Relaxed point defects in IrSbO3 (R-3)

Each is one defect in a periodic cell, named by the atoms that it adds and removes. Nearby atoms may have rearranged, and its site needn't be the most stable one. Unless it was free, the lattice is the bulk crystal's, which may come from another functional.

Sn in place of one Sb atom (Ir12O36Sb11Sn, atomic moments summing to 1 μB), loosely relaxed in r2SCAN+rVV10:
60
Lattice="-2.6051 -7.5202 6.3788 -7.8152 1.504 6.3788 -7.8152 -1.504 -6.3788" pbc="T T T"
Sn -7.817 -1.51 -4.268
Sb -7.805 -4.482 -2.056
O -9.6 -4.481 -1.152
O -12.119 -2.977 -1.188
O -6.918 -2.943 -1.116
O -4.341 -1.554 -1.134
O -9.531 -1.546 -1.104
Ir -10.417 -6.013 -0.006
Ir -10.436 -3.006 0
Ir -5.22 -3.001 0.019
Ir -13.002 -1.506 -0.01
Ir -7.824 -1.494 0.018
Ir -2.603 -1.509 -0.004
O -11.358 -7.417 1.085
O -11.228 -4.524 1.138
O -13.916 -2.961 1.112
O -3.5 -2.944 1.14
O -0.937 -1.633 1.133
O -13.752 -0.021 1.104
O -3.417 -0.01 1.137
O -8.719 -6.069 1.151
O -6.005 -4.521 1.164
O -8.741 -2.937 1.15
O -11.329 -1.57 1.178
O -6.129 -1.564 1.183
O -8.627 0.007 1.162
Sb -13.03 -4.512 2.032
Sb -7.824 -4.505 2.038
Sb -10.439 0.014 2.048
Sb -5.215 0.015 2.041
Sb -13 -7.521 4.324
Sb -7.859 -7.546 4.317
Sb -10.429 -3.016 4.34
Sb -5.198 -3.035 4.309
O -14.801 -7.506 5.239
O -4.422 -7.508 5.237
O -6.936 -5.987 5.196
O -17.316 -5.943 5.213
O -12.115 -5.944 5.216
O -9.521 -4.574 5.242
O -4.308 -4.582 5.235
O -14.734 -4.531 5.244
O -12.229 -2.985 5.24
O -6.987 -3.02 5.211
O -9.523 -1.452 5.216
O -6.891 -0.068 5.247
O -9.632 -7.501 5.27
Ir -15.625 -6.014 6.382
Ir -10.432 -6.002 6.396
Ir -5.224 -6.017 6.375
Ir -13.024 -4.5 6.378
Ir -7.803 -4.526 6.358
Ir -7.817 -1.513 6.369
O -13.927 -5.944 7.516
O -8.723 -5.939 7.524
O -6.12 -4.58 7.535
O -11.326 -4.547 7.542
O -8.605 -3.029 7.505
Sb -10.398 -2.986 8.418
Sb -10.415 -6.019 10.745

Sn in place of one Sb atom (Ir28O84Sb27Sn, charge -1), loosely relaxed in r2SCAN+rVV10:
140
Lattice="10.4203 9.0242 0 -2.6051 13.5364 0 2.6051 7.5202 12.7577" pbc="T T T"
Ir 0.005 3.01 0.005
Ir 7.816 7.512 0.003
Ir 7.81 10.527 0.011
Ir 0.013 12.024 0.002
Ir 0.012 15.041 0.011
Ir 5.214 15.036 0
Ir 7.82 19.536 0.008
O 1.708 2.954 1.15
O 4.421 4.506 1.143
O 1.711 6.077 1.138
O -0.902 7.447 1.143
O 4.304 7.455 1.141
O 1.812 9.01 1.14
O 7.006 9.013 1.147
O -0.886 10.572 1.14
O 4.307 10.59 1.14
O 9.485 10.652 1.141
O 1.712 11.966 1.147
O 6.897 11.973 1.147
O -0.717 13.527 1.141
O 4.409 13.527 1.142
O 9.622 13.535 1.148
O 1.722 15.109 1.144
O 6.922 15.094 1.141
O 4.311 16.485 1.142
O 7.022 18.023 1.145
O 4.309 19.605 1.144
O 6.878 20.925 1.14
Sb 2.613 4.507 2.027
Sb 0.002 9.014 2.026
Sb 5.21 9.021 2.027
Sb 2.598 13.534 2.035
Sb 7.819 13.52 2.036
Sb 5.221 18.05 2.035
Sn 7.82 22.554 2.116
Sb 2.6 10.533 4.336
Sb 7.833 10.524 4.33
Sb -0.021 15.033 4.331
Sb 5.209 15.046 4.328
Sb 10.42 15.044 4.337
Sb 2.602 19.561 4.334
Sb 7.811 19.579 4.33
O 0.89 4.452 5.232
O 3.4 6.026 5.221
O 0.903 7.586 5.223
O 6.116 7.579 5.228
O 3.502 8.965 5.224
O 0.799 10.543 5.231
O 6.018 10.534 5.226
O 3.512 12.094 5.218
O 8.73 12.09 5.232
O 0.884 13.47 5.233
O 6.107 13.477 5.219
O 3.4 15.05 5.214
O 8.612 15.054 5.219
O 0.894 16.601 5.225
O 6.115 16.609 5.215
O 3.498 17.988 5.219
O 8.71 18.001 5.229
O 6.007 19.575 5.229
O 8.714 21.106 5.272
O 6.098 22.513 5.272
O 8.623 24.077 5.27
Ir 2.601 7.524 6.375
Ir 5.209 9.028 6.369
Ir -0.002 12.03 6.396
Ir 5.209 12.035 6.37
Ir 10.418 12.041 6.395
Ir 2.602 13.539 6.361
Ir 7.814 13.542 6.363
Ir 2.597 16.547 6.368
Ir 7.81 16.552 6.371
Ir -0.004 18.052 6.369
Ir 5.206 18.055 6.361
Ir 10.417 18.055 6.371
Ir 5.2 21.06 6.394
Ir 7.812 22.566 6.395
O 1.801 6.016 7.52
O 4.307 7.586 7.517
O 1.696 8.969 7.522
O 4.41 10.527 7.519
O 1.718 12.099 7.524
O 6.914 12.104 7.516
O 4.299 13.483 7.51
O 9.503 13.495 7.529
O 1.803 15.036 7.515
O 7.009 15.04 7.511
O 4.307 16.611 7.506
O 9.516 16.615 7.518
O 1.692 17.99 7.519
O 6.899 17.993 7.517
O 4.398 19.539 7.525
O 9.622 19.543 7.541
O 6.904 21.125 7.544
O 4.289 22.503 7.539
O 9.511 22.497 7.547
O 7.015 24.07 7.546
O 9.522 25.645 7.537
Sb 2.607 10.525 8.414
Sb 7.804 10.535 8.413
Sb 0.003 15.045 8.414
Sb 5.204 15.044 8.4
Sb 10.418 15.053 8.414
Sb 7.807 19.548 8.415
Sb 2.592 19.552 8.413
Sb 5.223 12.041 10.7
Sb 2.617 16.527 10.699
Sb 7.807 16.543 10.701
Sb 10.425 21.045 10.719
Sb 5.21 21.059 10.719
Sb 7.828 25.569 10.72
Sb 2.613 7.516 10.763
O 3.526 9.091 11.621
O 6.118 10.487 11.595
O 3.429 12.043 11.588
O 6.129 13.603 11.589
O 3.516 14.959 11.593
O 8.7 14.985 11.591
O 0.824 16.527 11.589
O 6.001 16.545 11.59
O 11.211 16.547 11.62
O 3.517 18.08 11.584
O 8.704 18.097 11.59
O 0.912 19.469 11.621
O 6.107 19.483 11.597
O 11.319 19.49 11.617
O 3.418 21.06 11.615
O 8.613 21.057 11.6
O 6.125 22.622 11.598
O 11.337 22.61 11.594
O 8.722 23.992 11.601
O 6.016 25.577 11.595
O 8.725 27.122 11.613
Ir 2.613 13.526 12.748
Ir 7.82 13.537 12.748
Ir 5.215 15.036 12.742
Ir 5.208 18.041 12.747
Ir 7.812 19.547 12.743
Ir 5.218 24.068 12.743
Ir 10.431 24.054 12.743
